Relaxed structures from a DFT study of Zn substituting for Mo at the (112)[1-10] symmetric tilt grain boundary in C11b MoSi2

They can include metastable forms and reference structures, such as a clean host or a free molecule. Learned potentials proposed many of the starting structures, and made any amorphous part.

A bicrystal and its third vector (Mo55Si112Zn), relaxed in r2SCAN:
168
Lattice="9.056 0 0 4.528 9.0347 0 0 -0.0001 28.26" pbc="T T T"
Mo 1.131 0.517 0
Mo 5.66 0.517 0
Mo 5.659 5.034 0
Mo 10.187 5.034 0
Si 3.395 4.015 1.13
Si 7.923 4.015 1.13
Si 7.923 8.532 1.13
Si 12.451 8.532 1.13
Si 5.659 2.735 1.343
Si 10.187 2.735 1.343
Si 5.659 7.252 1.343
Si 10.187 7.252 1.343
Mo 3.395 1.693 2.199
Mo 7.923 1.693 2.2
Mo 3.395 6.211 2.2
Mo 7.923 6.211 2.2
Si 1.131 0.559 2.747
Si 5.66 0.558 2.747
Si 5.659 5.076 2.746
Si 10.187 5.076 2.747
Si 3.395 3.956 3.556
Si 7.923 3.955 3.556
Si 7.923 8.473 3.555
Si 12.451 8.473 3.556
Mo 5.659 2.82 4.088
Mo 10.188 2.82 4.089
Mo 5.659 7.337 4.089
Mo 10.187 7.337 4.089
Si 3.395 1.699 4.741
Si 7.923 1.7 4.743
Si 3.395 6.218 4.743
Si 7.924 6.217 4.743
Si 1.131 0.551 5.413
Si 5.66 0.551 5.413
Si 5.66 5.068 5.412
Si 10.187 5.068 5.413
Mo 3.395 3.952 6.087
Mo 7.924 3.952 6.087
Mo 7.924 8.469 6.086
Mo 12.451 8.47 6.087
Si 5.66 2.83 6.701
Si 10.187 2.83 6.704
Si 5.66 7.349 6.704
Si 10.187 7.348 6.704
Si 3.395 1.68 7.391
Si 7.924 1.684 7.401
Si 3.395 6.202 7.393
Si 7.924 6.201 7.396
Mo 1.131 0.561 8.011
Mo 5.659 0.561 8.011
Mo 5.659 5.081 8.006
Mo 10.188 5.08 8.011
Si 3.397 3.965 8.691
Si 7.925 3.967 8.691
Si 7.923 8.482 8.691
Si 12.451 8.482 8.695
Si 5.66 2.812 9.342
Si 10.189 2.813 9.357
Si 5.66 7.332 9.356
Si 10.185 7.33 9.359
Mo 3.392 1.687 10.006
Mo 7.927 1.689 10.009
Mo 3.395 6.206 10.006
Mo 7.924 6.217 10.004
Si 5.661 0.549 10.557
Si 1.126 0.554 10.559
Si 5.678 5.073 10.556
Si 10.185 5.071 10.56
Si 3.414 3.956 11.332
Si 7.917 3.964 11.361
Si 7.916 8.462 11.361
Si 12.443 8.467 11.381
Mo 5.686 2.799 11.849
Mo 10.175 2.82 11.887
Mo 5.656 7.337 11.898
Mo 10.171 7.331 11.903
Si 3.422 1.75 12.684
Si 3.386 6.293 12.722
Si 7.914 1.762 12.776
Si 7.858 6.286 12.769
Si 1.137 0.505 12.996
Si 5.649 0.506 12.996
Si 5.606 4.995 13.011
Si 10.03 5.044 13
Zn 2.847 3.74 14.13
Mo 7.871 3.958 14.13
Mo 7.91 8.511 14.13
Mo 12.439 8.487 14.13
Si 5.606 4.995 15.249
Si 1.137 0.504 15.264
Si 5.649 0.506 15.264
Si 10.03 5.043 15.26
Si 7.914 1.762 15.484
Si 3.386 6.293 15.538
Si 7.858 6.286 15.49
Si 3.422 1.75 15.576
Mo 5.686 2.799 16.411
Mo 10.175 2.82 16.373
Mo 5.656 7.337 16.362
Mo 10.171 7.331 16.356
Si 3.414 3.955 16.927
Si 7.917 3.964 16.899
Si 7.916 8.462 16.899
Si 12.443 8.467 16.879
Si 5.661 0.549 17.703
Si 1.126 0.553 17.701
Si 5.678 5.073 17.704
Si 10.185 5.071 17.7
Mo 3.392 1.687 18.254
Mo 7.927 1.689 18.25
Mo 3.395 6.206 18.254
Mo 7.924 6.217 18.256
Si 5.66 2.812 18.917
Si 10.189 2.813 18.903
Si 5.661 7.331 18.904
Si 10.185 7.33 18.901
Si 3.397 3.965 19.569
Si 7.925 3.967 19.569
Si 7.924 8.482 19.569
Si 12.452 8.482 19.565
Mo 1.131 0.56 20.249
Mo 5.66 0.56 20.249
Mo 10.188 5.08 20.249
Mo 5.659 5.081 20.254
Si 3.395 1.68 20.869
Si 7.924 1.684 20.858
Si 3.395 6.202 20.867
Si 7.924 6.201 20.864
Si 5.66 2.83 21.559
Si 10.187 2.83 21.556
Si 5.66 7.349 21.556
Si 10.187 7.348 21.556
Mo 3.395 3.952 22.173
Mo 7.924 3.952 22.173
Mo 7.924 8.469 22.174
Mo 12.451 8.47 22.173
Si 1.131 0.55 22.847
Si 5.66 0.55 22.847
Si 5.66 5.068 22.848
Si 10.187 5.068 22.847
Si 3.395 1.699 23.519
Si 7.923 1.7 23.517
Si 3.395 6.217 23.517
Si 7.924 6.217 23.517
Mo 5.659 2.82 24.171
Mo 10.188 2.82 24.171
Mo 5.659 7.337 24.171
Mo 10.188 7.337 24.171
Si 3.395 3.955 24.704
Si 7.923 3.955 24.704
Si 7.923 8.473 24.705
Si 12.451 8.473 24.704
Si 1.131 0.558 25.513
Si 5.66 0.558 25.513
Si 5.659 5.076 25.514
Si 10.187 5.076 25.513
Mo 3.395 1.693 26.061
Mo 7.923 1.693 26.06
Mo 3.395 6.211 26.06
Mo 7.923 6.21 26.06
Si 5.66 2.734 26.917
Si 10.187 2.734 26.917
Si 5.659 7.252 26.917
Si 10.187 7.252 26.917
Si 3.395 4.015 27.13
Si 7.923 4.015 27.13
Si 7.923 8.532 27.13
Si 12.451 8.532 27.13

A bicrystal and its third vector (Mo27Si56Zn), relaxed in r2SCAN:
84
Lattice="4.528 4.5174 -0.0001 -4.528 4.5174 0 -0.0002 -0.0002 28.338" pbc="T T T"
Mo -3.406 5.034 0.001
Mo 1.123 5.034 0.001
Si -1.141 4.015 1.132
Si 3.386 4.015 1.132
Si 1.123 2.735 1.346
Si 1.123 7.252 1.346
Mo -1.141 1.693 2.201
Mo -1.141 6.21 2.201
Si -3.405 5.076 2.749
Si 1.123 5.076 2.749
Si -1.141 3.956 3.558
Si 3.387 3.956 3.558
Mo 1.123 2.821 4.091
Mo 1.123 7.338 4.091
Si -1.141 1.701 4.744
Si -1.141 6.218 4.743
Si -3.405 5.07 5.416
Si 1.123 5.07 5.416
Mo -1.141 3.954 6.089
Mo 3.387 3.954 6.089
Si 1.123 2.832 6.704
Si 1.124 7.35 6.704
Si -1.141 1.686 7.397
Si -1.141 6.2 7.394
Mo -3.406 5.082 8.013
Mo 1.125 5.082 8.013
Si -1.141 3.97 8.692
Si 3.387 3.967 8.692
Si 1.127 2.815 9.354
Si 1.12 7.332 9.354
Mo -1.141 1.696 10.013
Mo -1.14 6.207 10.006
Si -3.405 5.07 10.576
Si 1.124 5.07 10.576
Si 3.388 3.951 11.321
Si -1.141 3.96 11.381
Mo 1.117 2.813 11.879
Mo 1.13 7.331 11.879
Si -1.141 1.782 12.727
Si -1.142 6.272 12.69
Si -3.34 5.036 13.041
Si 1.055 5.036 13.041
Mo -1.144 3.933 14.171
Zn 3.376 3.894 14.177
Si -3.345 5.035 15.299
Si 1.055 5.037 15.299
Si -1.143 1.782 15.615
Si -1.144 6.268 15.652
Mo 1.115 2.812 16.461
Mo 1.128 7.329 16.462
Si -1.143 3.958 16.96
Si 3.386 3.95 17.02
Si -3.407 5.068 17.764
Si 1.122 5.068 17.764
Mo -1.143 1.694 18.328
Mo -1.143 6.205 18.334
Si 1.125 2.813 18.986
Si 1.118 7.33 18.987
Si -1.143 3.968 19.649
Si 3.385 3.965 19.649
Mo -3.408 5.08 20.328
Mo 1.123 5.08 20.328
Si -1.143 1.684 20.944
Si -1.143 6.198 20.947
Si 1.12 2.831 21.636
Si 1.122 7.348 21.636
Mo -1.143 3.952 22.252
Mo 3.385 3.952 22.251
Si -3.407 5.068 22.925
Si 1.121 5.068 22.925
Si -1.143 1.699 23.597
Si -1.143 6.217 23.597
Mo 1.122 2.819 24.25
Mo 1.121 7.336 24.25
Si -1.142 3.954 24.783
Si 3.386 3.955 24.782
Si -3.407 5.075 25.592
Si 1.122 5.075 25.592
Mo -1.142 1.692 26.139
Mo -1.142 6.209 26.139
Si 1.122 2.734 26.995
Si 1.122 7.251 26.995
Si -1.142 4.014 27.209
Si 3.386 4.014 27.209

A bicrystal and its third vector (Mo13Si28Zn), relaxed in r2SCAN:
42
Lattice="4.528 0 0.0003 0 4.5174 -0.0003 0.0022 -0.0018 28.8625" pbc="T T T"
Mo 1.178 0.544 0
Si 3.442 4.043 1.13
Si 1.178 2.763 1.345
Mo 3.441 1.721 2.2
Si 1.177 0.589 2.748
Si 3.442 3.984 3.557
Mo 1.177 2.85 4.091
Si 3.442 1.731 4.739
Si 1.178 0.583 5.42
Mo 3.442 3.984 6.09
Si 1.178 2.868 6.702
Si 3.441 1.714 7.381
Mo 1.177 0.598 8.021
Si 3.447 4.01 8.703
Si 1.185 2.845 9.333
Mo 3.441 1.729 9.999
Si 1.184 0.583 10.63
Si 3.429 4.008 11.38
Mo 1.175 2.826 11.895
Si 3.405 1.822 12.553
Si 0.646 0.435 13.212
Zn 1.749 2.712 14.432
Si 0.649 0.431 15.652
Si 3.409 1.818 16.311
Mo 1.18 2.82 16.969
Si 3.435 4.002 17.483
Si 1.189 0.577 18.233
Mo 3.447 1.723 18.864
Si 1.191 2.839 19.531
Si 3.453 4.004 20.16
Mo 1.184 0.592 20.843
Si 3.448 1.708 21.482
Si 1.185 2.862 22.162
Mo 3.448 3.978 22.774
Si 1.184 0.577 23.443
Si 3.448 1.725 24.124
Mo 1.183 2.844 24.772
Si 3.448 3.979 25.306
Si 1.183 0.583 26.116
Mo 3.447 1.715 26.663
Si 1.183 2.758 27.518
Si 3.447 4.038 27.733
